Relaxed structures from a DFT study of a Ge vacancy near the interface of pseudomorphic Si0.75Ge0.25 on Si(001)

They can include metastable forms and reference structures, such as a clean host or a free molecule. Learned potentials proposed many of the starting structures, and made any amorphous part.

A periodic cell (Ge29Si210), relaxed in r2SCAN:
239
Lattice="12.174 0 0 0 12.174 0 0 0 32.9198" pbc="T T T"
Si 7.916 0.602 0.692
Si 11.564 1.855 0.697
Si 3.037 3.031 0.715
Si 6.68 4.287 0.694
Ge 10.344 5.475 0.716
Si 1.83 6.684 0.711
Si 5.47 7.926 0.71
Ge 9.121 9.137 0.716
Ge 0.629 10.311 0.693
Si 4.27 11.566 0.719
Ge 0.014 0.026 2.091
Si 3.66 1.215 2.087
Ge 7.31 2.446 2.089
Si 10.969 3.635 2.11
Si 2.405 4.85 2.065
Si 6.105 6.109 2.061
Si 9.751 7.311 2.119
Si 1.232 8.481 2.107
Si 4.858 9.739 2.092
Si 8.476 10.981 2.091
Ge 4.246 5.497 3.441
Si 7.914 6.711 3.44
Si 1.863 0.61 3.473
Si 5.47 1.799 3.468
Si 9.164 3.032 3.482
Si 0.602 4.278 3.466
Si 11.581 7.896 3.473
Si 3.039 9.138 3.469
Si 6.675 10.356 3.464
Ge 10.31 11.569 3.502
Si 6.09 0.003 4.845
Si 3.607 7.319 4.842
Si 7.302 8.519 4.792
Si 10.979 9.707 4.831
Si 2.462 10.973 4.832
Si 9.722 1.245 4.897
Ge 1.21 2.437 4.873
Ge 4.87 3.63 4.881
Ge 8.537 4.882 4.86
Si 0.002 6.084 4.859
Si 7.892 0.636 6.228
Si 1.813 6.696 6.23
Ge 5.481 7.886 6.192
Ge 9.147 9.072 6.205
Ge 0.617 10.366 6.235
Si 4.26 11.615 6.204
Si 11.536 1.828 6.276
Si 3.028 3.057 6.287
Si 6.71 4.256 6.265
Si 10.386 5.47 6.263
Si 3.653 1.229 7.618
Si 7.308 2.439 7.618
Si 10.969 3.654 7.646
Si 2.42 4.892 7.62
Si 6.086 6.067 7.617
Si 9.729 7.249 7.64
Si 1.205 8.505 7.608
Ge 4.878 9.776 7.591
Ge 8.549 10.964 7.61
Si 12.163 0.028 7.651
Si 1.828 0.635 8.99
Si 5.478 1.856 8.973
Si 9.133 3.031 8.996
Si 0.621 4.271 9.018
Si 4.255 5.483 8.963
Si 7.902 6.646 8.987
Ge 11.556 7.918 9.04
Ge 3.013 9.155 9.016
Si 6.719 10.32 8.976
Si 10.368 11.574 9.04
Si 4.852 3.684 10.328
Ge 6.133 12.166 10.321
Si 9.724 1.222 10.379
Si 1.259 2.448 10.372
Si 8.481 4.83 10.358
Si 0.026 6.066 10.419
Ge 3.661 7.281 10.427
Ge 7.315 8.495 10.397
Si 10.954 9.777 10.446
Si 2.386 11.008 10.382
Si 3.087 3.041 11.744
Si 6.655 4.24 11.732
Ge 4.258 11.606 11.749
Si 7.907 0.65 11.774
Ge 11.59 1.798 11.759
Ge 10.296 5.502 11.755
Si 1.823 6.653 11.821
Si 5.498 7.875 11.828
Si 9.124 9.185 11.809
Si 0.634 10.354 11.791
Si 4.027 1.369 13.123
Si 6.921 2.338 13.092
Si 1.26 8.518 13.138
Si 0.145 0.012 13.179
Ge 10.817 3.611 13.193
Si 2.433 4.806 13.161
Si 6.066 6.024 13.169
Si 9.678 7.346 13.153
Ge 4.911 9.754 13.194
Si 8.54 11.034 13.167
Si 2.09 0.629 14.479
Si 8.828 3.017 14.499
Si 0.583 4.204 14.515
Si 7.856 6.76 14.532
Ge 11.554 7.946 14.511
Si 10.416 11.61 14.511
Si 4.314 5.227 14.561
Si 3.071 9.047 14.556
Si 6.678 10.609 14.587
Ge 9.674 1.251 15.897
Ge 1.268 2.385 15.904
Si 8.453 4.896 15.89
Ge 0.011 6.05 15.912
Si 3.701 7.166 15.889
Si 7.267 8.651 15.886
Si 10.951 9.793 15.908
Si 2.488 10.931 15.886
Si 5.957 0.361 15.963
Si 4.992 3.289 15.954
Si 5.482 7.915 17.249
Si 0.627 10.372 17.245
Si 7.855 0.627 17.324
Si 11.555 1.827 17.277
Si 3.097 3.013 17.318
Si 6.685 4.233 17.296
Si 10.303 5.449 17.262
Si 1.871 6.675 17.284
Si 9.119 9.155 17.256
Si 4.261 11.587 17.294
Si 10.956 3.651 18.64
Si 6.079 6.09 18.63
Si 9.726 7.305 18.606
Si 1.232 8.529 18.607
Si 4.872 9.735 18.63
Si 8.495 10.952 18.646
Si 12.162 12.172 18.633
Si 3.624 1.194 18.698
Si 7.331 2.454 18.697
Si 2.462 4.86 18.653
Si 1.792 0.603 20.031
Si 5.478 1.824 20.021
Si 9.156 3.045 20.038
Si 0.615 4.26 19.994
Si 4.27 5.486 20.014
Si 7.914 6.692 19.988
Si 11.567 7.911 19.962
Si 3.039 9.139 19.992
Si 6.685 10.334 20.01
Si 10.335 11.562 19.994
Si 0.002 6.095 21.346
Si 10.953 9.728 21.345
Si 9.747 1.207 21.378
Si 1.204 2.44 21.376
Si 4.872 3.655 21.375
Si 8.53 4.88 21.37
Si 3.649 7.315 21.362
Si 7.301 8.51 21.364
Si 2.423 10.949 21.372
Si 6.086 12.167 21.372
Si 7.914 0.601 22.73
Si 11.563 1.825 22.742
Si 3.039 3.048 22.727
Si 6.702 4.262 22.729
Si 10.357 5.487 22.724
Si 1.822 6.701 22.719
Si 5.476 7.912 22.727
Si 9.132 9.123 22.719
Si 0.597 10.338 22.724
Si 4.254 11.564 22.727
Si 3.648 1.219 24.086
Si 7.306 2.432 24.087
Si 10.953 3.657 24.09
Si 2.429 4.875 24.084
Si 6.085 6.086 24.088
Si 9.742 7.306 24.089
Si 1.211 8.519 24.09
Si 4.868 9.739 24.087
Si 8.525 10.949 24.087
Si 0 12.168 24.091
Si 1.825 0.608 25.45
Si 5.477 1.825 25.445
Si 0.606 4.264 25.45
Si 4.257 5.478 25.446
Si 7.914 6.694 25.447
Si 3.041 9.131 25.446
Si 6.696 10.345 25.447
Si 9.128 3.044 25.451
Si 11.563 7.913 25.455
Si 10.348 11.563 25.452
Si 9.739 1.218 26.812
Si 1.216 2.437 26.809
Si 4.867 3.651 26.806
Si 8.517 4.867 26.811
Si 12.171 6.086 26.815
Si 3.65 7.305 26.806
Si 7.306 8.52 26.809
Si 10.957 9.74 26.815
Si 2.436 10.957 26.809
Si 6.086 12.173 26.807
Si 7.909 0.609 28.17
Si 11.566 1.829 28.173
Si 3.044 3.044 28.169
Si 6.689 4.258 28.171
Si 10.343 5.474 28.172
Si 1.827 6.698 28.17
Si 5.478 7.91 28.165
Si 9.129 9.132 28.173
Si 0.612 10.349 28.171
Si 4.26 11.566 28.171
Si 0.005 0.002 29.53
Si 3.652 1.22 29.534
Si 7.298 2.432 29.534
Si 10.955 3.652 29.54
Si 2.437 4.872 29.53
Si 6.078 6.084 29.53
Si 9.733 7.301 29.529
Si 1.221 8.525 29.532
Si 4.873 9.735 29.524
Si 8.52 10.96 29.534
Si 1.829 0.61 30.896
Si 5.474 1.827 30.904
Si 9.123 3.04 30.895
Si 0.615 4.264 30.893
Si 4.256 5.479 30.901
Si 7.901 6.696 30.887
Si 11.563 7.908 30.881
Si 3.054 9.126 30.892
Si 6.691 10.35 30.891
Si 10.351 11.574 30.888
Si 8.494 4.867 32.242
Si 0.019 6.097 32.248
Si 7.275 8.516 32.245
Si 10.953 9.736 32.223
Si 2.474 10.961 32.244
Si 9.742 1.219 32.263
Si 1.22 2.437 32.258
Si 4.856 3.653 32.268
Si 3.651 7.304 32.269
Si 6.087 12.172 32.263

A periodic cell (Ge29Si210, charge +1, net moment 1 μB), relaxed in r2SCAN:
239
Lattice="12.174 0 0 0 12.174 0 0 0 32.9198" pbc="T T T"
Si 7.915 0.604 0.692
Si 11.563 1.858 0.698
Si 3.037 3.035 0.716
Si 6.68 4.29 0.695
Ge 10.344 5.479 0.718
Si 1.829 6.687 0.712
Si 5.468 7.929 0.712
Ge 9.121 9.139 0.717
Ge 0.627 10.312 0.694
Si 4.268 11.568 0.719
Ge 0.011 0.028 2.092
Si 3.658 1.219 2.086
Ge 7.31 2.449 2.089
Si 10.97 3.64 2.112
Si 2.405 4.854 2.067
Si 6.106 6.113 2.062
Si 9.75 7.315 2.123
Si 1.229 8.485 2.111
Si 4.854 9.743 2.093
Si 8.473 10.983 2.092
Ge 4.247 5.504 3.443
Si 7.912 6.717 3.444
Si 1.86 0.616 3.473
Si 5.468 1.805 3.466
Si 9.164 3.037 3.482
Si 0.602 4.285 3.47
Si 11.58 7.902 3.481
Si 3.035 9.144 3.472
Si 6.67 10.361 3.464
Ge 10.307 11.574 3.503
Si 6.086 0.011 4.844
Si 3.607 7.327 4.845
Si 7.295 8.527 4.794
Si 10.972 9.716 4.838
Si 2.458 10.982 4.834
Si 9.721 1.252 4.899
Ge 1.208 2.442 4.875
Ge 4.868 3.635 4.88
Ge 8.535 4.886 4.861
Si 0.002 6.091 4.868
Si 7.888 0.648 6.226
Si 1.818 6.705 6.238
Ge 5.478 7.895 6.202
Ge 9.136 9.084 6.21
Ge 0.612 10.381 6.24
Si 4.256 11.626 6.205
Si 11.533 1.835 6.281
Si 3.027 3.062 6.287
Si 6.707 4.263 6.265
Si 10.382 5.474 6.265
Si 3.652 1.238 7.622
Si 7.301 2.448 7.622
Si 2.42 4.893 7.623
Si 6.079 6.069 7.621
Si 9.719 7.255 7.635
Si 1.209 8.523 7.608
Ge 4.878 9.794 7.597
Ge 8.541 10.983 7.614
Si 12.159 0.042 7.664
Si 10.961 3.657 7.653
Si 1.833 0.646 9.002
Si 5.473 1.866 8.981
Si 9.12 3.036 9.007
Si 0.618 4.276 9.019
Si 4.252 5.475 8.972
Si 7.895 6.652 8.988
Ge 11.551 7.929 9.018
Ge 3.018 9.176 9.024
Si 6.715 10.349 8.987
Si 10.356 11.589 9.049
Ge 6.124 0.021 10.352
Si 9.704 1.234 10.402
Si 1.255 2.458 10.381
Si 4.847 3.678 10.352
Si 8.472 4.838 10.369
Si 0.014 6.082 10.395
Ge 3.653 7.285 10.412
Ge 7.317 8.514 10.382
Si 10.957 9.78 10.427
Si 2.394 11.029 10.405
Ge 10.298 5.51 11.745
Si 7.892 0.647 11.825
Ge 11.585 1.803 11.76
Si 3.076 3.06 11.775
Si 6.643 4.252 11.76
Si 1.8 6.684 11.793
Si 5.496 7.893 11.792
Si 9.138 9.177 11.788
Si 0.626 10.363 11.784
Ge 4.268 11.632 11.8
Si 2.401 4.857 13.139
Si 6.077 6.074 13.148
Si 9.688 7.346 13.145
Si 1.245 8.533 13.128
Si 0.102 0.002 13.173
Si 3.886 1.37 13.204
Si 7.047 2.411 13.164
Ge 10.854 3.634 13.18
Ge 4.9 9.736 13.185
Si 8.554 11 13.162
Si 1.999 0.621 14.507
Si 8.925 3.025 14.53
Si 0.59 4.232 14.517
Si 4.251 5.427 14.5
Si 7.886 6.714 14.523
Ge 11.555 7.947 14.508
Si 3.042 9.093 14.545
Si 10.408 11.583 14.517
Si 6.739 10.416 14.557
Si 6.069 0.029 15.942
Ge 9.699 1.224 15.901
Ge 1.23 2.404 15.904
Si 4.877 3.64 15.894
Si 8.497 4.889 15.893
Ge 0.009 6.064 15.916
Si 3.664 7.268 15.905
Si 7.308 8.55 15.899
Si 10.953 9.778 15.916
Si 2.46 10.942 15.893
Si 7.878 0.588 17.306
Si 11.552 1.819 17.296
Si 3.088 3.008 17.272
Si 6.701 4.228 17.251
Si 10.321 5.453 17.28
Si 1.863 6.683 17.29
Si 5.488 7.907 17.252
Si 9.134 9.133 17.268
Si 0.62 10.358 17.259
Si 4.263 11.546 17.275
Si 3.661 1.193 18.65
Si 10.951 3.644 18.646
Si 2.462 4.858 18.64
Si 6.074 6.076 18.62
Si 9.738 7.297 18.625
Si 1.227 8.525 18.626
Si 4.873 9.719 18.64
Si 12.171 12.165 18.641
Si 7.306 2.427 18.651
Si 8.515 10.935 18.652
Si 1.824 0.6 20.002
Si 5.482 1.813 20.01
Si 9.133 3.03 20.012
Si 0.619 4.245 19.99
Si 4.274 5.464 20.006
Si 7.915 6.676 19.984
Si 11.572 7.902 19.983
Si 3.045 9.12 20
Si 6.693 10.328 20.007
Si 10.349 11.549 20.003
Si 9.741 1.201 21.366
Si 1.218 2.426 21.364
Si 4.875 3.639 21.371
Si 8.524 4.861 21.362
Si 0.011 6.08 21.35
Si 3.653 7.295 21.364
Si 7.299 8.499 21.359
Si 10.959 9.721 21.358
Si 2.436 10.948 21.362
Si 6.09 12.159 21.367
Si 7.916 0.593 22.727
Si 11.566 1.816 22.725
Si 3.044 3.036 22.726
Si 6.702 4.25 22.728
Si 10.357 5.47 22.716
Si 1.828 6.686 22.723
Si 5.479 7.899 22.726
Si 9.133 9.111 22.718
Si 0.609 10.336 22.722
Si 4.261 11.556 22.725
Si 3.652 1.21 24.086
Si 7.308 2.422 24.087
Si 10.958 3.645 24.084
Si 2.435 4.862 24.087
Si 6.089 6.075 24.089
Si 9.745 7.292 24.084
Si 1.218 8.513 24.086
Si 4.871 9.73 24.084
Si 8.523 10.94 24.084
Si 0.001 12.164 24.085
Si 1.826 0.603 25.447
Si 5.479 1.818 25.445
Si 9.133 3.035 25.447
Si 0.609 4.256 25.448
Si 4.262 5.47 25.447
Si 7.918 6.685 25.446
Si 11.567 7.906 25.448
Si 3.045 9.124 25.446
Si 6.697 10.337 25.446
Si 10.349 11.555 25.446
Si 9.74 1.21 26.81
Si 1.218 2.431 26.809
Si 4.87 3.644 26.807
Si 8.521 4.859 26.81
Si -0.001 6.081 26.811
Si 3.653 7.299 26.806
Si 7.308 8.513 26.807
Si 10.958 9.733 26.81
Si 2.437 10.952 26.807
Si 6.086 12.166 26.807
Si 7.91 0.604 28.169
Si 11.567 1.824 28.172
Si 3.045 3.041 28.17
Si 6.693 4.253 28.171
Si 10.345 5.471 28.171
Si 1.828 6.694 28.169
Si 5.48 7.906 28.165
Si 9.131 9.128 28.171
Si 0.612 10.345 28.168
Si 4.26 11.562 28.171
Si 3.653 1.217 29.535
Si 7.299 2.428 29.535
Si 10.956 3.649 29.538
Si 2.437 4.869 29.53
Si 6.08 6.08 29.53
Si 9.734 7.298 29.528
Si 1.222 8.521 29.531
Si 4.873 9.732 29.524
Si 8.521 10.957 29.533
Si 0.006 12.172 29.53
Si 1.828 0.609 30.896
Si 5.474 1.826 30.904
Si 9.124 3.039 30.895
Si 0.615 4.263 30.893
Si 4.256 5.479 30.901
Si 7.902 6.696 30.887
Si 11.564 7.908 30.88
Si 3.054 9.125 30.891
Si 6.691 10.35 30.891
Si 10.351 11.573 30.888
Si 8.495 4.867 32.242
Si 0.019 6.097 32.248
Si 7.275 8.517 32.246
Si 10.953 9.736 32.224
Si 2.473 10.96 32.244
Si 9.743 1.22 32.263
Si 1.22 2.437 32.258
Si 4.857 3.654 32.268
Si 3.65 7.304 32.27
Si 6.086 12.172 32.263

A periodic cell (Ge29Si210, charge +1, net moment 1 μB), relaxed in r2SCAN:
239
Lattice="12.174 0 0 0 12.174 0 0 0 32.9198" pbc="T T T"
Si 7.917 0.601 0.692
Si 11.566 1.857 0.697
Si 3.039 3.033 0.714
Si 6.682 4.288 0.694
Ge 10.345 5.476 0.717
Si 1.831 6.685 0.711
Si 5.472 7.926 0.71
Ge 9.124 9.136 0.716
Ge 0.63 10.31 0.692
Si 4.271 11.566 0.718
Ge 0.017 0.027 2.089
Si 3.663 1.217 2.084
Ge 7.314 2.446 2.088
Si 10.973 3.638 2.111
Si 2.41 4.853 2.065
Si 6.11 6.11 2.061
Si 9.755 7.312 2.122
Si 1.234 8.483 2.109
Si 4.861 9.74 2.091
Si 8.477 10.98 2.091
Ge 4.252 5.499 3.443
Si 7.918 6.712 3.443
Si 1.867 0.611 3.47
Si 5.474 1.8 3.466
Si 9.168 3.032 3.482
Si 0.608 4.28 3.467
Si 11.586 7.897 3.479
Si 3.044 9.137 3.469
Si 6.676 10.354 3.465
Ge 10.313 11.571 3.5
Si 6.094 0.004 4.843
Si 3.615 7.322 4.846
Si 7.302 8.52 4.796
Si 10.98 9.713 4.832
Si 2.471 10.976 4.828
Si 9.727 1.245 4.897
Ge 1.216 2.438 4.87
Ge 4.875 3.63 4.879
Ge 8.541 4.881 4.861
Si 0.012 6.086 4.865
Si 7.895 0.639 6.228
Si 1.828 6.694 6.238
Ge 5.485 7.885 6.206
Ge 9.146 9.081 6.206
Ge 0.628 10.369 6.23
Si 4.266 11.616 6.204
Si 11.544 1.829 6.274
Si 3.035 3.055 6.285
Si 6.713 4.256 6.265
Si 10.393 5.469 6.261
Si 0.003 0.029 7.646
Si 3.663 1.23 7.618
Si 7.311 2.441 7.62
Si 10.973 3.651 7.646
Si 2.433 4.884 7.628
Si 6.088 6.058 7.628
Si 9.733 7.254 7.628
Si 1.216 8.512 7.604
Ge 4.889 9.786 7.6
Ge 8.548 10.973 7.616
Si 1.845 0.635 8.996
Si 5.483 1.856 8.979
Si 9.135 3.034 8.995
Si 0.629 4.268 9.018
Si 4.264 5.458 8.986
Si 7.911 6.654 8.979
Ge 11.563 7.919 9.021
Ge 3.026 9.157 9.02
Si 6.721 10.343 8.999
Si 10.383 11.576 9.031
Ge 6.133 0.022 10.359
Si 9.737 1.22 10.367
Si 1.264 2.442 10.377
Si 4.87 3.656 10.369
Si 8.495 4.843 10.351
Si 0.031 6.074 10.4
Ge 3.665 7.274 10.42
Ge 7.322 8.501 10.389
Si 10.958 9.77 10.426
Si 2.384 11.007 10.392
Si 6.684 4.258 11.745
Ge 10.312 5.511 11.742
Si 7.945 0.643 11.787
Ge 11.593 1.8 11.755
Si 3.085 3.048 11.783
Si 1.818 6.665 11.804
Si 5.504 7.868 11.809
Si 9.136 9.174 11.796
Si 0.626 10.344 11.787
Ge 4.268 11.59 11.785
Si 7.228 2.438 13.104
Si 9.69 7.344 13.146
Si 1.247 8.514 13.135
Si 3.704 1.255 13.174
Ge 10.907 3.648 13.177
Si 2.439 4.842 13.159
Si 6.088 6.044 13.165
Ge 4.894 9.714 13.194
Si 8.533 11.003 13.16
Si 0.051 12.152 13.164
Si 1.906 0.572 14.537
Si 9.001 3.069 14.528
Si 0.622 4.23 14.523
Si 4.301 5.316 14.532
Si 7.879 6.75 14.526
Ge 11.551 7.944 14.514
Si 10.373 11.582 14.523
Si 3.044 9.053 14.555
Si 6.687 10.516 14.559
Si 5.965 0.215 15.897
Ge 9.693 1.241 15.904
Ge 1.224 2.398 15.924
Si 4.927 3.419 15.891
Si 8.484 4.911 15.899
Ge 0.009 6.059 15.92
Si 3.68 7.201 15.898
Si 7.277 8.607 15.893
Si 10.938 9.778 15.918
Si 2.439 10.903 15.907
Si 5.476 7.912 17.247
Si 7.835 0.636 17.278
Si 11.541 1.824 17.31
Si 3.087 3.009 17.292
Si 6.685 4.226 17.251
Si 10.31 5.462 17.282
Si 1.862 6.678 17.293
Si 9.111 9.147 17.264
Si 0.599 10.35 17.272
Si 4.237 11.579 17.268
Si 2.452 4.854 18.645
Si 6.069 6.076 18.613
Si 9.723 7.308 18.624
Si 1.217 8.518 18.628
Si 4.864 9.735 18.622
Si 8.479 10.96 18.626
Si 12.158 12.167 18.648
Si 3.629 1.196 18.675
Si 7.302 2.448 18.667
Si 10.939 3.653 18.654
Si 1.8 0.603 20.023
Si 5.469 1.822 20.012
Si 9.129 3.041 20.026
Si 0.609 4.254 19.995
Si 4.264 5.475 20.003
Si 7.902 6.683 19.982
Si 11.557 7.908 19.983
Si 3.034 9.139 19.991
Si 6.676 10.341 19.999
Si 10.319 11.566 19.989
Si 10.939 9.733 21.347
Si 9.731 1.208 21.373
Si 1.202 2.436 21.373
Si 4.865 3.65 21.371
Si 8.513 4.873 21.367
Si 12.17 6.088 21.352
Si 3.647 7.309 21.355
Si 7.289 8.509 21.352
Si 2.422 10.951 21.37
Si 6.078 12.168 21.368
Si 7.905 0.599 22.729
Si 11.555 1.823 22.733
Si 3.034 3.046 22.726
Si 6.691 4.259 22.729
Si 10.346 5.478 22.72
Si 1.819 6.699 22.716
Si 5.469 7.91 22.721
Si 9.12 9.12 22.714
Si 0.59 10.343 22.719
Si 4.251 11.564 22.727
Si 3.644 1.218 24.086
Si 7.299 2.43 24.087
Si 10.947 3.652 24.088
Si 2.426 4.874 24.083
Si 6.08 6.086 24.087
Si 9.734 7.301 24.083
Si 1.205 8.521 24.083
Si 4.863 9.737 24.084
Si 8.515 10.946 24.085
Si 12.166 12.17 24.088
Si 1.819 0.608 25.447
Si 5.472 1.824 25.446
Si 9.123 3.041 25.449
Si 0.602 4.263 25.446
Si 4.253 5.478 25.445
Si 7.909 6.692 25.445
Si 11.558 7.911 25.448
Si 3.035 9.131 25.442
Si 6.69 10.342 25.447
Si 10.341 11.56 25.448
Si 9.735 1.215 26.811
Si 1.213 2.437 26.808
Si 4.864 3.651 26.806
Si 8.514 4.866 26.81
Si 12.167 6.087 26.811
Si 3.645 7.306 26.804
Si 7.303 8.518 26.808
Si 10.953 9.738 26.811
Si 2.432 10.958 26.807
Si 6.081 12.172 26.807
Si 7.906 0.607 28.169
Si 11.563 1.828 28.171
Si 3.041 3.045 28.169
Si 6.688 4.257 28.171
Si 10.34 5.473 28.17
Si 1.823 6.698 28.168
Si 5.475 7.909 28.163
Si 9.127 9.131 28.171
Si 0.608 10.348 28.168
Si 4.256 11.565 28.17
Si 0.004 0.002 29.529
Si 3.651 1.221 29.533
Si 7.296 2.432 29.534
Si 10.954 3.652 29.538
Si 2.435 4.873 29.529
Si 6.076 6.084 29.529
Si 9.732 7.301 29.527
Si 1.22 8.525 29.53
Si 4.871 9.735 29.524
Si 8.519 10.96 29.533
Si 1.828 0.61 30.895
Si 5.473 1.827 30.903
Si 9.123 3.04 30.894
Si 0.614 4.264 30.892
Si 4.255 5.48 30.9
Si 7.901 6.697 30.886
Si 11.563 7.908 30.88
Si 3.054 9.125 30.89
Si 6.691 10.35 30.89
Si 10.351 11.574 30.887
Si 8.496 4.868 32.241
Si 0.019 6.098 32.248
Si 7.277 8.516 32.245
Si 10.954 9.737 32.223
Si 2.474 10.961 32.242
Si 9.744 1.22 32.263
Si 1.221 2.439 32.257
Si 4.858 3.655 32.267
Si 3.651 7.305 32.269
Si 6.088 12.172 32.262

A periodic cell (Ge29Si210, charge +2), relaxed in r2SCAN:
239
Lattice="12.174 0 0 0 12.174 0 0 0 32.9198" pbc="T T T"
Si 7.917 0.6 0.691
Si 11.565 1.855 0.697
Si 3.039 3.032 0.713
Si 6.682 4.287 0.693
Ge 10.346 5.476 0.716
Si 1.831 6.685 0.71
Si 5.471 7.926 0.709
Ge 9.123 9.135 0.715
Ge 0.63 10.309 0.692
Si 4.27 11.565 0.717
Ge 0.013 0.024 2.09
Si 3.66 1.215 2.083
Ge 7.312 2.445 2.086
Si 10.972 3.637 2.109
Si 2.409 4.851 2.064
Si 6.109 6.11 2.059
Si 9.753 7.311 2.121
Si 1.231 8.481 2.109
Si 4.857 9.739 2.091
Si 8.475 10.978 2.09
Ge 4.251 5.498 3.441
Si 7.916 6.71 3.442
Si 1.863 0.61 3.469
Si 5.472 1.798 3.463
Si 9.167 3.03 3.479
Si 0.606 4.279 3.467
Si 11.584 7.895 3.48
Si 3.039 9.136 3.47
Si 6.673 10.353 3.463
Ge 10.309 11.567 3.501
Si 6.09 0.003 4.841
Si 3.612 7.319 4.844
Si 7.297 8.517 4.795
Si 10.973 9.708 4.836
Si 2.464 10.975 4.829
Si 9.724 1.244 4.896
Ge 1.213 2.436 4.87
Ge 4.872 3.628 4.876
Ge 8.538 4.878 4.858
Si 0.008 6.083 4.866
Si 7.892 0.639 6.223
Si 1.825 6.691 6.237
Ge 5.481 7.883 6.206
Ge 9.137 9.074 6.211
Ge 0.619 10.37 6.234
Si 4.261 11.616 6.202
Si 11.539 1.826 6.276
Si 3.032 3.052 6.283
Si 6.71 4.254 6.262
Si 10.387 5.463 6.262
Si 3.659 1.228 7.618
Si 7.305 2.439 7.618
Si 10.968 3.646 7.649
Si 2.428 4.879 7.626
Si 6.081 6.053 7.625
Si 9.723 7.242 7.633
Si 1.213 8.511 7.6
Ge 4.884 9.785 7.597
Ge 8.543 10.975 7.613
Si 12.169 0.032 7.654
Si 1.842 0.634 8.998
Si 5.479 1.855 8.978
Si 9.123 3.028 9.001
Si 0.624 4.263 9.019
Si 4.258 5.454 8.984
Si 7.896 6.642 8.988
Ge 11.557 7.917 9.012
Ge 3.022 9.159 9.017
Si 6.718 10.345 8.993
Si 10.369 11.576 9.038
Ge 6.125 0.02 10.36
Si 9.725 1.225 10.382
Si 1.265 2.441 10.38
Si 4.858 3.65 10.369
Si 8.486 4.827 10.369
Si 0.024 6.074 10.39
Ge 3.657 7.271 10.41
Ge 7.32 8.504 10.38
Si 10.96 9.766 10.417
Si 2.386 11.007 10.394
Ge 10.308 5.511 11.741
Si 7.919 0.627 11.811
Ge 11.591 1.795 11.755
Si 3.081 3.047 11.794
Si 6.651 4.249 11.773
Si 1.807 6.672 11.794
Si 5.5 7.874 11.787
Si 9.144 9.163 11.78
Si 0.624 10.346 11.78
Ge 4.263 11.601 11.793
Si 7.262 2.446 13.14
Si 2.423 4.854 13.147
Si 9.697 7.343 13.143
Si 1.244 8.519 13.128
Si 3.728 1.269 13.2
Ge 10.916 3.649 13.165
Si 6.087 6.068 13.158
Ge 4.888 9.708 13.179
Si 8.557 10.981 13.153
Si 0.058 12.15 13.161
Si 1.906 0.584 14.531
Si 0.619 4.24 14.528
Si 4.269 5.412 14.509
Si 7.894 6.729 14.521
Ge 11.556 7.945 14.511
Si 3.036 9.078 14.546
Si 6.726 10.421 14.529
Si 10.386 11.574 14.52
Si 9.026 3.067 14.557
Si 6.061 0.033 15.911
Ge 9.727 1.229 15.908
Ge 1.228 2.407 15.917
Si 4.899 3.598 15.884
Si 8.508 4.914 15.907
Ge 0.015 6.068 15.922
Si 3.667 7.255 15.906
Si 7.304 8.559 15.903
Si 10.951 9.775 15.917
Si 2.436 10.919 15.898
Si 6.701 4.242 17.247
Si 5.484 7.917 17.248
Si 4.24 11.582 17.25
Si 7.867 0.636 17.278
Si 11.559 1.829 17.317
Si 3.095 3.017 17.27
Si 10.327 5.471 17.291
Si 1.865 6.689 17.295
Si 9.129 9.144 17.266
Si 0.607 10.354 17.273
Si 2.463 4.863 18.64
Si 6.075 6.087 18.619
Si 9.737 7.311 18.633
Si 1.224 8.527 18.632
Si 4.88 9.74 18.62
Si 8.498 10.953 18.631
Si 0 12.17 18.648
Si 3.656 1.208 18.655
Si 7.303 2.449 18.656
Si 10.949 3.657 18.656
Si 1.822 0.61 20.01
Si 5.48 1.826 20.011
Si 9.132 3.044 20.017
Si 0.62 4.256 19.994
Si 4.273 5.476 20.003
Si 7.912 6.689 19.984
Si 11.569 7.914 19.991
Si 3.044 9.145 19.988
Si 6.687 10.35 19.999
Si 10.335 11.572 19.992
Si 6.087 0 21.369
Si 9.737 1.214 21.369
Si 1.216 2.438 21.367
Si 4.874 3.653 21.372
Si 8.521 4.875 21.365
Si 0.009 6.091 21.353
Si 3.658 7.314 21.353
Si 7.297 8.514 21.354
Si 10.948 9.738 21.352
Si 2.436 10.96 21.366
Si 7.914 0.604 22.729
Si 11.565 1.827 22.726
Si 3.043 3.049 22.726
Si 6.7 4.262 22.729
Si 10.355 5.48 22.718
Si 1.829 6.704 22.716
Si 5.478 7.914 22.722
Si 9.128 9.125 22.715
Si 0.602 10.351 22.717
Si 4.26 11.568 22.727
Si -0.001 0.001 24.086
Si 3.651 1.222 24.087
Si 7.307 2.433 24.088
Si 10.956 3.655 24.085
Si 2.436 4.878 24.083
Si 6.087 6.089 24.087
Si 9.742 7.304 24.082
Si 1.213 8.526 24.081
Si 4.869 9.741 24.085
Si 8.521 10.95 24.085
Si 1.825 0.612 25.447
Si 5.479 1.827 25.446
Si 9.132 3.043 25.448
Si 0.609 4.267 25.444
Si 4.261 5.481 25.446
Si 7.916 6.695 25.445
Si 11.565 7.915 25.446
Si 3.042 9.134 25.443
Si 6.696 10.345 25.448
Si 10.348 11.563 25.447
Si 6.086 0 26.808
Si 9.739 1.218 26.81
Si 1.218 2.441 26.807
Si 4.869 3.653 26.806
Si 8.52 4.868 26.809
Si 12.172 6.089 26.81
Si 3.65 7.308 26.804
Si 7.307 8.521 26.808
Si 10.958 9.741 26.81
Si 2.436 10.961 26.806
Si 7.91 0.609 28.169
Si 11.568 1.83 28.17
Si 3.046 3.046 28.168
Si 6.693 4.259 28.17
Si 10.345 5.476 28.169
Si 1.828 6.699 28.168
Si 5.479 7.911 28.163
Si 9.131 9.133 28.171
Si 0.612 10.35 28.168
Si 4.26 11.567 28.17
Si 0.006 0.003 29.528
Si 3.653 1.222 29.533
Si 7.299 2.433 29.534
Si 10.956 3.654 29.537
Si 2.437 4.874 29.528
Si 6.079 6.085 29.528
Si 9.734 7.302 29.527
Si 1.222 8.526 29.53
Si 4.873 9.736 29.523
Si 8.522 10.961 29.533
Si 1.83 0.61 30.895
Si 5.476 1.827 30.903
Si 9.126 3.04 30.893
Si 0.616 4.264 30.892
Si 4.257 5.48 30.899
Si 7.903 6.697 30.885
Si 11.565 7.909 30.879
Si 3.055 9.126 30.89
Si 6.693 10.35 30.89
Si 10.353 11.575 30.887
Si 8.497 4.868 32.24
Si 0.02 6.098 32.246
Si 7.276 8.516 32.245
Si 10.954 9.737 32.222
Si 2.474 10.961 32.242
Si 9.744 1.22 32.262
Si 1.221 2.438 32.257
Si 4.858 3.654 32.266
Si 3.651 7.304 32.268
Si 6.087 12.172 32.261
